Relaxed structures: P42/nmc ZrO2(001) on 4H SiC(11-20)

4 cells of ZrO2(001) on 1 of SiC(11-20), with [110] along [1-100]; the film is strained by +4.7% and −1.1% in the plane and −0.3% along its normal. The learned potential PET-MAD placed the film on the substrate, for up to three pairs of terminations. DFT then relaxed up to 6 Å on each side of the interface, with the rest of the substrate held and the rest of the film rigid, and the same atoms of each slab alone.

The strained slab of P42/nmc ZrO2(001) alone (56 O and 28 Zr atoms), relaxed in r2SCAN+rVV10:
84
Lattice="5.3243 0 0 0 10.0628 0 0 0 30.72" pbc="T T F"
O 4.335 1.783 6.514
O 1.42 3.933 6.647
O 4.528 8.998 6.594
O 3.813 6.159 6.729
Zr 3.412 0.352 7.436
Zr 0.278 2.747 7.675
Zr 2.607 5.048 7.772
Zr 4.784 7.488 7.838
O 1.731 1.367 8.23
O 1.202 6.401 8.411
O 4.092 3.851 8.642
O 3.458 8.841 8.906
O 4.223 1.243 9.176
O 0.748 8.714 9.222
O 1.316 3.734 9.379
O 3.746 6.297 9.4
Zr 2.467 2.194 10.119
Zr 2.152 7.526 10.109
Zr 4.976 4.799 10.397
Zr 4.868 9.75 10.43
O 1.119 1.029 11.135
O 3.639 3.446 11.248
O 1.156 6.085 11.206
O 3.543 8.466 11.405
O 3.684 0.957 11.831
O 0.873 8.643 11.84
O 0.839 3.627 11.921
O 3.881 5.846 11.973
Zr 4.883 2.347 12.872
Zr 2.221 4.863 12.872
Zr 4.883 7.379 12.872
Zr 2.221 9.895 12.872
O 0.893 1.093 13.881
O 3.555 3.608 13.881
O 0.893 6.124 13.881
O 3.555 8.64 13.881
O 3.556 1.093 14.457
O 0.893 3.609 14.457
O 3.556 6.124 14.457
O 0.893 8.64 14.457
Zr 2.22 2.348 15.467
Zr 4.883 4.864 15.467
Zr 2.22 7.379 15.467
Zr 4.883 9.895 15.467
O 0.892 1.089 16.477
O 3.554 3.605 16.477
O 0.892 6.121 16.477
O 3.554 8.637 16.477
O 3.552 1.09 17.05
O 0.89 3.606 17.05
O 3.552 6.121 17.05
O 0.89 8.637 17.05
Zr 4.883 2.347 18.06
Zr 2.221 4.863 18.06
Zr 4.883 7.379 18.06
Zr 2.221 9.895 18.06
O 0.899 1.099 19.035
O 3.561 3.615 19.035
O 0.899 6.131 19.035
O 3.561 8.646 19.035
O 3.554 1.094 19.698
O 0.891 3.609 19.698
O 3.554 6.125 19.698
O 0.891 8.641 19.698
Zr 2.203 2.337 20.671
Zr 4.865 4.853 20.671
Zr 2.203 7.368 20.671
Zr 4.865 9.884 20.671
O 0.889 1.068 21.608
O 3.551 3.584 21.608
O 0.889 6.099 21.608
O 3.551 8.615 21.608
O 3.561 1.062 22.398
O 0.899 3.578 22.398
O 3.561 6.094 22.398
O 0.899 8.61 22.398
Zr 4.891 2.321 23.296
Zr 2.229 4.837 23.296
Zr 4.891 7.352 23.296
Zr 2.229 9.868 23.296
O 0.898 1.065 24.212
O 3.56 3.581 24.212
O 0.898 6.096 24.212
O 3.56 8.612 24.212
